Relaxed structures from a DFT study of interstitial H in HfSiO4 (I41/amd)

They can include metastable forms, forms that only their symmetry keeps from distorting, and reference structures, such as a clean host or a free molecule. Many lattices were held, and may come from another functional. Learned potentials proposed many of the starting structures, and made any amorphous part.

A supercell with the defect (1 H, 16 Hf, 64 O and 16 Si atoms, charge -1), relaxed in r2SCAN:
97
Lattice="-6.5812 -6.5812 -5.9708 -6.5812 6.5812 5.9708 -6.5812 6.5812 -5.9708" pbc="T T T"
O -13.163 0.523 -10.739
Si -13.163 1.842 -9.643
O -14.403 1.523 -8.591
O -11.922 1.525 -8.592
Hf -9.888 1.637 -8.206
O -9.878 -2.864 -7.798
O -9.865 -0.436 -7.793
O -16.426 3.723 -7.794
O -9.898 3.723 -7.793
O -13.161 3.709 -6.964
Si -9.876 -1.651 -6.722
Hf -13.162 1.607 -6.689
Si -16.457 4.939 -6.715
Si -9.868 4.938 -6.715
O -11.087 1.639 -6.283
O -8.66 1.659 -6.304
O -8.656 -1.639 -5.659
O -11.083 -1.659 -5.637
O -17.676 4.942 -5.639
O -15.257 4.942 -5.626
O -11.068 4.942 -5.626
O -8.649 4.942 -5.638
Hf -6.581 -1.607 -5.253
Si -9.868 1.651 -5.22
Hf -13.162 4.927 -5.237
Hf -6.581 5.022 -5.192
O -6.581 -3.709 -4.977
O -6.581 0.477 -4.852
O -13.163 0.411 -4.795
O -13.162 2.846 -4.756
O -6.581 2.902 -4.796
O -13.162 7.01 -4.828
O -16.435 7.011 -4.151
O -9.89 7.011 -4.151
O -9.878 0.436 -4.148
O -9.865 2.864 -4.143
Hf -9.856 -1.637 -3.736
Si -13.162 1.623 -3.711
Si -6.581 1.664 -3.745
Hf -16.453 4.941 -3.734
Hf -9.871 4.942 -3.734
Si -13.163 8.221 -3.74
O -7.821 -1.523 -3.35
O -5.341 -1.524 -3.35
O -14.384 4.962 -3.325
O -11.94 4.962 -3.324
O -7.796 4.95 -3.304
O -5.366 4.951 -3.304
H -6.584 -3.291 -2.985
O -7.797 1.63 -2.667
O -5.366 1.631 -2.666
O -14.379 8.229 -2.664
O -11.946 8.229 -2.664
O -14.384 1.619 -2.647
O -11.941 1.619 -2.646
Si -6.581 -1.842 -2.298
Si -13.162 4.958 -2.26
Hf -9.872 1.64 -2.237
Hf -3.291 1.639 -2.237
Si -6.581 4.917 -2.225
Hf -9.856 8.218 -2.235
O -9.889 -0.43 -1.82
O -3.272 -0.43 -1.82
O -9.865 3.717 -1.828
O -9.877 6.146 -1.822
O -6.581 -0.523 -1.203
O -13.163 3.735 -1.214
O -6.581 3.68 -1.174
O -13.162 6.17 -1.175
O -13.163 10.312 -1.156
O -6.581 6.104 -1.119
Hf -6.581 1.559 -0.779
Si -9.868 4.93 -0.751
Hf -13.162 8.257 -0.75
Hf -13.162 1.654 -0.734
O -11.068 1.639 -0.345
O -8.649 1.639 -0.332
O -4.513 1.639 -0.332
O -2.095 1.639 -0.345
O -11.083 8.24 -0.334
O -8.656 8.221 -0.311
O -11.087 4.941 0.312
O -8.66 4.922 0.334
Si -9.868 1.643 0.744
Si -3.295 1.643 0.744
Hf -6.581 4.905 0.75
Si -9.876 8.232 0.751
O -6.581 2.85 1.156
O -9.898 2.858 1.823
O -3.264 2.858 1.822
O -9.867 7.016 1.822
O -9.879 9.445 1.828
Hf -9.887 4.944 2.235
O -7.797 4.933 2.664
O -5.365 4.934 2.664
Si -6.581 4.941 3.74
O -6.581 6.153 4.828

A supercell with the defect (1 H, 16 Hf, 64 O and 16 Si atoms, charge -1), relaxed in HSE06:
97
Lattice="-6.5812 -6.5812 -5.9708 -6.5812 6.5812 5.9708 -6.5812 6.5812 -5.9708" pbc="T T T"
O -13.162 0.526 -10.741
Si -13.163 1.842 -9.642
O -14.401 1.528 -8.589
O -11.924 1.529 -8.588
Hf -9.889 1.637 -8.206
O -9.879 -2.861 -7.801
O -9.868 -0.437 -7.795
O -16.429 3.726 -7.795
O -9.896 3.726 -7.796
O -13.163 3.712 -6.964
Si -9.876 -1.651 -6.722
Hf -13.163 1.609 -6.689
Si -16.457 4.938 -6.715
Si -9.867 4.938 -6.715
O -11.085 1.641 -6.284
O -8.663 1.659 -6.307
O -8.659 -1.641 -5.658
O -11.08 -1.659 -5.635
O -17.673 4.942 -5.637
O -15.26 4.941 -5.624
O -11.065 4.941 -5.624
O -8.651 4.942 -5.637
Hf -6.581 -1.609 -5.253
Si -9.868 1.651 -5.22
Hf -13.162 4.927 -5.24
Hf -6.581 5.022 -5.191
O -6.581 -3.712 -4.977
O -6.581 0.478 -4.853
O -13.162 0.415 -4.798
O -13.163 2.843 -4.76
O -6.581 2.897 -4.799
O -13.162 7.012 -4.83
O -9.876 0.437 -4.147
O -9.864 2.861 -4.141
O -16.437 7.014 -4.149
O -9.888 7.013 -4.149
Hf -9.855 -1.637 -3.736
Si -13.163 1.624 -3.711
Si -6.581 1.663 -3.745
Hf -16.453 4.942 -3.734
Hf -9.872 4.941 -3.734
Si -13.162 8.221 -3.74
O -7.82 -1.528 -3.353
O -5.342 -1.529 -3.353
O -14.382 4.961 -3.326
O -11.943 4.961 -3.326
O -7.793 4.95 -3.307
O -5.369 4.951 -3.307
H -6.582 -3.291 -2.985
O -7.793 1.631 -2.664
O -5.369 1.631 -2.664
O -14.376 8.227 -2.662
O -11.949 8.227 -2.662
O -14.382 1.62 -2.645
O -11.943 1.62 -2.645
Si -6.581 -1.842 -2.299
Si -13.162 4.957 -2.26
Hf -9.872 1.639 -2.236
Hf -3.291 1.64 -2.236
Si -6.581 4.918 -2.225
Hf -9.855 8.218 -2.235
O -9.888 -0.433 -1.822
O -3.274 -0.432 -1.822
O -9.865 3.72 -1.83
O -9.876 6.143 -1.824
O -6.581 -0.526 -1.201
O -13.162 3.738 -1.21
O -6.581 3.684 -1.172
O -13.162 6.167 -1.173
O -13.162 10.314 -1.156
O -6.581 6.103 -1.117
Hf -6.581 1.56 -0.779
Si -9.867 4.93 -0.751
Hf -13.162 8.257 -0.751
Hf -13.162 1.654 -0.73
O -11.065 1.641 -0.347
O -8.651 1.639 -0.334
O -4.511 1.639 -0.334
O -2.098 1.64 -0.346
O -11.081 8.24 -0.336
O -8.659 8.221 -0.313
O -11.084 4.941 0.313
O -8.663 4.922 0.336
Si -9.867 1.643 0.744
Si -3.295 1.643 0.744
Hf -6.581 4.905 0.751
Si -9.876 8.232 0.751
O -6.581 2.849 1.156
O -9.896 2.856 1.824
O -3.266 2.855 1.825
O -9.868 7.019 1.824
O -9.879 9.442 1.83
Hf -9.889 4.944 2.235
O -7.795 4.936 2.662
O -5.367 4.935 2.662
Si -6.581 4.942 3.74
O -6.581 6.15 4.83

A supercell with the defect (1 H, 16 Hf, 64 O and 16 Si atoms, charge -1), relaxed in PBEsol:
97
Lattice="-6.5812 -6.5812 -5.9708 -6.5812 6.5812 5.9708 -6.5812 6.5812 -5.9708" pbc="T T T"
O -13.162 0.518 -10.749
Si -13.163 1.834 -9.646
O -14.404 1.514 -8.583
O -11.922 1.515 -8.583
Hf -9.889 1.638 -8.206
O -9.879 -2.866 -7.809
O -9.864 -0.433 -7.801
O -16.424 3.721 -7.804
O -9.901 3.722 -7.804
O -13.163 3.709 -6.958
Si -9.876 -1.652 -6.722
Hf -13.163 1.609 -6.692
Si -16.456 4.938 -6.715
Si -9.869 4.938 -6.715
O -11.09 1.642 -6.293
O -8.659 1.66 -6.314
O -11.085 -1.66 -5.627
O -8.654 -1.642 -5.649
O -17.677 4.94 -5.629
O -15.254 4.942 -5.616
O -11.071 4.942 -5.616
O -8.648 4.94 -5.63
Hf -6.581 -1.609 -5.249
Si -9.868 1.652 -5.22
Hf -13.163 4.928 -5.233
Hf -6.581 5.02 -5.194
O -6.58 -3.709 -4.983
O -6.581 0.475 -4.861
O -13.162 0.409 -4.806
O -13.163 2.848 -4.769
O -6.581 2.904 -4.806
O -13.162 7.007 -4.835
O -9.88 0.433 -4.14
O -9.864 2.866 -4.133
O -16.436 7.009 -4.141
O -9.89 7.009 -4.141
Hf -9.855 -1.638 -3.736
Si -13.163 1.623 -3.713
Si -6.581 1.664 -3.745
Hf -16.454 4.942 -3.733
Hf -9.871 4.941 -3.733
Si -13.163 8.221 -3.739
O -7.822 -1.514 -3.359
O -5.34 -1.515 -3.358
O -14.387 4.961 -3.332
O -11.938 4.961 -3.332
O -7.799 4.951 -3.314
O -5.364 4.951 -3.314
H -6.582 -3.291 -2.985
O -7.799 1.63 -2.657
O -5.364 1.631 -2.657
O -14.382 8.23 -2.654
O -11.944 8.23 -2.653
O -14.387 1.621 -2.639
O -11.938 1.62 -2.639
Si -6.581 -1.834 -2.296
Si -13.162 4.958 -2.258
Hf -9.871 1.64 -2.238
Hf -3.292 1.64 -2.237
Si -6.581 4.917 -2.225
Hf -9.855 8.218 -2.235
O -9.889 -0.428 -1.83
O -3.273 -0.427 -1.83
O -9.864 3.715 -1.838
O -9.88 6.148 -1.831
O -6.581 -0.517 -1.192
O -13.162 3.733 -1.202
O -6.581 3.677 -1.164
O -13.163 6.173 -1.165
O -6.581 6.106 -1.11
O -13.163 10.312 -1.145
Hf -6.581 1.561 -0.777
Si -9.868 4.929 -0.751
Hf -13.163 8.258 -0.75
Hf -13.162 1.653 -0.738
O -11.071 1.639 -0.355
O -2.091 1.639 -0.354
O -8.648 1.641 -0.341
O -4.515 1.642 -0.341
O -11.086 8.241 -0.343
O -8.654 8.222 -0.322
O -11.09 4.94 0.322
O -8.658 4.921 0.343
Si -9.869 1.643 0.744
Si -3.294 1.643 0.744
Hf -6.581 4.905 0.75
Si -9.876 8.233 0.751
O -6.581 2.85 1.145
O -9.901 2.86 1.833
O -3.262 2.86 1.833
O -9.864 7.014 1.831
O -9.879 9.447 1.838
Hf -9.888 4.944 2.235
O -7.8 4.933 2.653
O -5.362 4.932 2.654
Si -6.581 4.942 3.739
O -6.581 6.156 4.835

A supercell with the defect (1 H, 16 Hf, 64 O and 16 Si atoms, charge -1), relaxed in RPBE:
97
Lattice="-6.5812 -6.5812 -5.9708 -6.5812 6.5812 5.9708 -6.5812 6.5812 -5.9708" pbc="T T T"
O -13.162 0.518 -10.739
Si -13.163 1.841 -9.645
O -14.407 1.511 -8.595
O -11.918 1.513 -8.594
Hf -9.888 1.638 -8.206
O -9.878 -2.869 -7.799
O -9.863 -0.428 -7.79
O -16.421 3.718 -7.794
O -9.903 3.718 -7.794
O -13.163 3.704 -6.964
Si -9.875 -1.652 -6.721
Hf -13.163 1.606 -6.692
Si -16.456 4.938 -6.715
Si -9.869 4.938 -6.715
O -11.094 1.643 -6.283
O -8.655 1.662 -6.304
O -8.65 -1.643 -5.658
O -11.088 -1.662 -5.637
O -17.681 4.938 -5.64
O -15.251 4.943 -5.626
O -11.074 4.943 -5.626
O -8.644 4.938 -5.64
Hf -6.581 -1.606 -5.249
Si -9.869 1.652 -5.22
Hf -13.162 4.927 -5.233
Hf -6.581 5.026 -5.192
O -6.58 -3.704 -4.977
O -6.581 0.474 -4.852
O -13.162 0.404 -4.796
O -13.163 2.852 -4.756
O -6.581 2.911 -4.795
O -13.162 7.003 -4.824
O -9.88 0.428 -4.152
O -16.434 7.005 -4.152
O -9.891 7.005 -4.152
O -9.865 2.869 -4.143
Hf -9.856 -1.639 -3.736
Si -13.162 1.622 -3.713
Si -6.581 1.667 -3.746
Hf -16.454 4.942 -3.733
Hf -9.871 4.941 -3.733
Si -13.162 8.221 -3.739
O -7.825 -1.512 -3.347
O -5.337 -1.513 -3.347
O -14.39 4.963 -3.322
O -11.935 4.963 -3.322
O -7.803 4.953 -3.303
O -5.36 4.953 -3.303
H -6.584 -3.291 -2.985
O -7.802 1.628 -2.668
O -5.36 1.629 -2.668
O -14.385 8.231 -2.664
O -11.94 8.231 -2.664
O -14.39 1.618 -2.649
O -11.935 1.618 -2.649
Si -6.581 -1.842 -2.297
Si -13.162 4.959 -2.258
Hf -9.871 1.64 -2.238
Hf -3.291 1.64 -2.237
Si -6.581 4.914 -2.225
Hf -9.856 8.219 -2.235
O -9.891 -0.424 -1.819
O -3.271 -0.424 -1.819
O -9.865 3.712 -1.828
O -9.881 6.153 -1.819
O -6.581 -0.518 -1.202
O -13.162 3.729 -1.215
O -6.581 3.67 -1.176
O -13.162 6.177 -1.175
O -13.162 10.309 -1.155
O -6.581 6.107 -1.118
Hf -6.581 1.555 -0.779
Si -9.868 4.929 -0.751
Hf -13.162 1.654 -0.737
Hf -13.162 8.26 -0.75
O -11.074 1.638 -0.345
O -8.643 1.643 -0.331
O -4.519 1.643 -0.331
O -2.088 1.638 -0.345
O -11.089 8.243 -0.333
O -8.65 8.224 -0.313
O -11.093 4.938 0.313
O -8.655 4.919 0.333
Si -9.869 1.643 0.744
Si -3.294 1.643 0.744
Hf -6.581 4.903 0.75
Si -9.875 8.233 0.751
O -6.581 2.853 1.155
O -9.903 2.863 1.823
O -3.259 2.863 1.824
O -9.863 7.01 1.819
O -9.878 9.451 1.828
Hf -9.887 4.943 2.235
O -7.804 4.931 2.664
O -5.358 4.931 2.664
Si -6.581 4.941 3.739
O -6.581 6.159 4.824
